Li2CuS2 (I-4)

Li2CuS2 was modelled from Li2CuS2 (P-4m2; itself a randomly generated crystal) by rearranging the Li and Cu atoms into a pattern of space group I-4.

How was it computed?
We optimised the atoms and lattice with plane-wave PBE in GPAW, keeping the symmetry. For comparison we relaxed it with the machine-learned potential PET-OMAD-S.

Computing times, on virtual CPUs of a shared server
Method | k-points | One run
PBE (GPAW) | 6×6×6 | 5.5 min on 4 CPUs
PET-OMAD-S | n/a | under 1 s on 1 CPU
One run is the wall time to compute the 10-atom cell from scratch, at fixed geometry with those k-points, plus any analysis of its bands, orbitals and charges, which differs between methods.

The density of states is a broadened average over interpolated bands, and can be 20% or more from the value at the Fermi level itself. The orbitals' densities at the program's own Fermi level add up to more than the PBE density of states. Two such values in three are over 10% too low, and some by half. The formation energy's elemental references include the S8 molecule.

Where are the atoms?
data_Li2CuS2
_symmetry_space_group_name_H-M 'I-4'
_symmetry_Int_Tables_number 82
_cell_length_a 5.542
_cell_length_b 5.542
_cell_length_c 11.095
_cell_angle_alpha 90
_cell_angle_beta 90
_cell_angle_gamma 90
loop_
_atom_site_label
_atom_site_fract_x
_atom_site_fract_y
_atom_site_fract_z
Li1 0 0 0.5
Cu1 0 0 0
Li2 0 0 0.2531
S1 0.2276 0.2525 0.1251
Li3 0.5 0 0.25
Cu2 0 0.5 0.25

What does the calculation predict?
Method | Formation energy (eV/atom) | Volume per atom (Å³) | Bulk modulus (GPa) | Density of states within 0.4 eV of E_F (states/eV per atom)
PBE | −0.775 | 17.04 | n/a | 0.59
PET-OMAD-S | −0.793 | 16.13 | 48 | n/a

It has no band gap in PBE, and the states at the Fermi level are mainly Cu d and S p. Local-orbital vdW-DF2 in the program SIESTA disagrees on the volume per atom, giving 18.39 Å³.

What is known of its stability?
At 0 K, PET-OMAD-S finds no imaginary vibration in a supercell of 80 atoms. In PBE another ordering, of space group P-4m2, lies 39 meV/atom lower.